Relaxed structures from a DFT study of anatase TiO2 with 1 La for Ti and 1 Cl for O in 8 formula units; lowest arrangement found, stress-free

They can include metastable forms, forms that only their symmetry keeps from distorting, and reference structures, such as a clean host or a free molecule. Many lattices were held, and may come from another functional. Learned potentials proposed many of the starting structures, and made any amorphous part.

A crystal, started in the anatase structure (1 Cl, 1 La, 15 O and 7 Ti atoms), loosely relaxed in PBEsol with the lattice free:
24
Lattice="3.6888 3.7555 -0.3223 3.8107 -3.8781 -0.1826 0.6353 0.1727 -10.8534" pbc="T T T"
O 4.729 -1.7 -10.882
O 5.348 1.306 -10.323
O 4.265 3.582 -9.849
Ti 4.153 1.806 -8.925
O 3.347 0.271 -8.832
La 3.716 -2.01 -8.48
Cl 6.238 -0.883 -7.913
O 5.358 1.967 -7.587
O 4.073 -2.013 -6.11
Ti 5.528 1.898 -5.626
O 3.808 1.86 -5.499
Ti 5.708 -1.906 -5.367
O 5.802 0.025 -5.11
O 2.07 0.011 -4.84
O 5.655 -1.886 -3.509
O 2.224 -1.817 -3.198
Ti 5.878 0.093 -3.191
Ti 2.09 0.063 -2.92
O 3.995 0.249 -2.549
O 0.271 0.06 -2.341
O 5.993 -0.263 -1.272
O 2.222 0.064 -0.831
Ti 4.173 -0.128 -0.681
Ti 0.373 0.253 -0.332

A crystal, started in the anatase structure (1 Cl, 1 La, 15 O and 7 Ti atoms), loosely relaxed in PBEsol with the lattice free:
24
Lattice="3.6337 3.9277 0.1545 3.7274 -4.021 -0.2704 0.1461 -0.5303 -10.5087" pbc="T T T"
O 3.841 -3.474 -10.185
O 3.731 1.302 -10.176
O 3.796 -1.092 -9.125
Ti 3.899 -2.863 -8.428
Cl 1.23 -0.916 -7.747
O 6.055 0.599 -7.553
O 5.356 -2.282 -7.241
La 3.759 0.408 -7.25
O 3.51 -1.43 -5.673
Ti 5.49 -1.937 -5.384
O 3.577 1.955 -5.247
Ti 1.852 -1.779 -4.991
O 5.508 0.13 -4.793
O 1.567 0.179 -4.689
O 5.299 -1.949 -3.319
O 1.976 -1.832 -3.204
Ti 5.389 -0.149 -2.915
Ti 1.794 0.106 -2.784
O 7.262 -0.1 -2.442
O 3.618 0.339 -2.432
O 5.368 -0.373 -0.873
O 1.855 -0.273 -0.826
Ti 3.631 0.15 -0.309
Ti 3.552 3.591 -0.295

A crystal, started in the anatase structure (LaTi7O15Cl), relaxed in PBEsol with the lattice free:
{"group": "Cm", "cell": {"a": 8.439, "b": 7.479, "c": 9.906, "beta": 94.01}, "sites": [["Cl", "2a", 0.4774, 0, 0.6966], ["La", "2a", 0.3463, 0, 0.4215], ["O", "2a", 0.0378, 0.5, 0.2506], ["O", "2a", 0.0732, 0, 0.2854], ["O", "2a", 0.146, 0, 0.5856], ["O", "2a", 0.2476, 0.5, 0.9768], ["O", "2a", 0.2641, 0, 0.9756], ["O", "2a", 0.2999, 0.5, 0.5788], ["O", "2a", 0.4869, 0.5, 0.8049], ["O", "4b", 0.0043, 0.2363, 0.042], ["O", "4b", 0.2411, 0.2516, 0.8091], ["O", "4b", 0.271, 0.2476, 0.2022], ["O", "4b", 0.4824, 0.2594, 0.4156], ["Ti", "2a", 0.1924, 0, 0.7816], ["Ti", "2a", 0.2741, 0.5, 0.762], ["Ti", "2a", 0.4691, 0.5, 0.4727], ["Ti", "4b", 0.0535, 0.2511, 0.2281], ["Ti", "4b", 0.2879, 0.2546, 0.0086]]}

A crystal, started in the anatase structure (LaTi7O15Cl), relaxed in r2SCAN+rVV10 with the lattice free:
{"group": "Cm", "cell": {"a": 8.431, "b": 7.48, "c": 9.897, "beta": 94.18}, "sites": [["Cl", "2a", 0.4772, 0, 0.7], ["La", "2a", 0.3473, 0, 0.4227], ["O", "2a", 0.0383, 0.5, 0.2496], ["O", "2a", 0.0688, 0, 0.2829], ["O", "2a", 0.1454, 0, 0.5863], ["O", "2a", 0.2467, 0.5, 0.977], ["O", "2a", 0.2633, 0, 0.9758], ["O", "2a", 0.2971, 0.5, 0.576], ["O", "2a", 0.4845, 0.5, 0.8052], ["O", "4b", 0.005, 0.2366, 0.0413], ["O", "4b", 0.2403, 0.2516, 0.8086], ["O", "4b", 0.2725, 0.247, 0.203], ["O", "4b", 0.4878, 0.2585, 0.4175], ["Ti", "2a", 0.19, 0, 0.7816], ["Ti", "2a", 0.2722, 0.5, 0.7603], ["Ti", "2a", 0.4683, 0.5, 0.4721], ["Ti", "4b", 0.0545, 0.2514, 0.2281], ["Ti", "4b", 0.288, 0.2549, 0.0083]]}

A crystal, started in the anatase structure (LaTi7O15Cl), relaxed in LDA with the lattice free:
{"group": "Cm", "cell": {"a": 8.184, "b": 7.44, "c": 9.883, "beta": 94.16}, "sites": [["Cl", "2a", 0.4751, 0, 0.6944], ["La", "2a", 0.345, 0, 0.4196], ["O", "2a", 0.0457, 0.5, 0.2525], ["O", "2a", 0.0689, 0, 0.283], ["O", "2a", 0.143, 0, 0.5866], ["O", "2a", 0.2457, 0.5, 0.977], ["O", "2a", 0.2677, 0, 0.9748], ["O", "2a", 0.2951, 0.5, 0.5801], ["O", "2a", 0.4863, 0.5, 0.8062], ["O", "4b", 0.0095, 0.2365, 0.0404], ["O", "4b", 0.2397, 0.2517, 0.81], ["O", "4b", 0.278, 0.2428, 0.203], ["O", "4b", 0.4851, 0.2593, 0.4166], ["Ti", "2a", 0.1961, 0, 0.7807], ["Ti", "2a", 0.2702, 0.5, 0.764], ["Ti", "2a", 0.4638, 0.5, 0.4717], ["Ti", "4b", 0.0506, 0.2507, 0.2279], ["Ti", "4b", 0.2835, 0.2539, 0.0082]]}
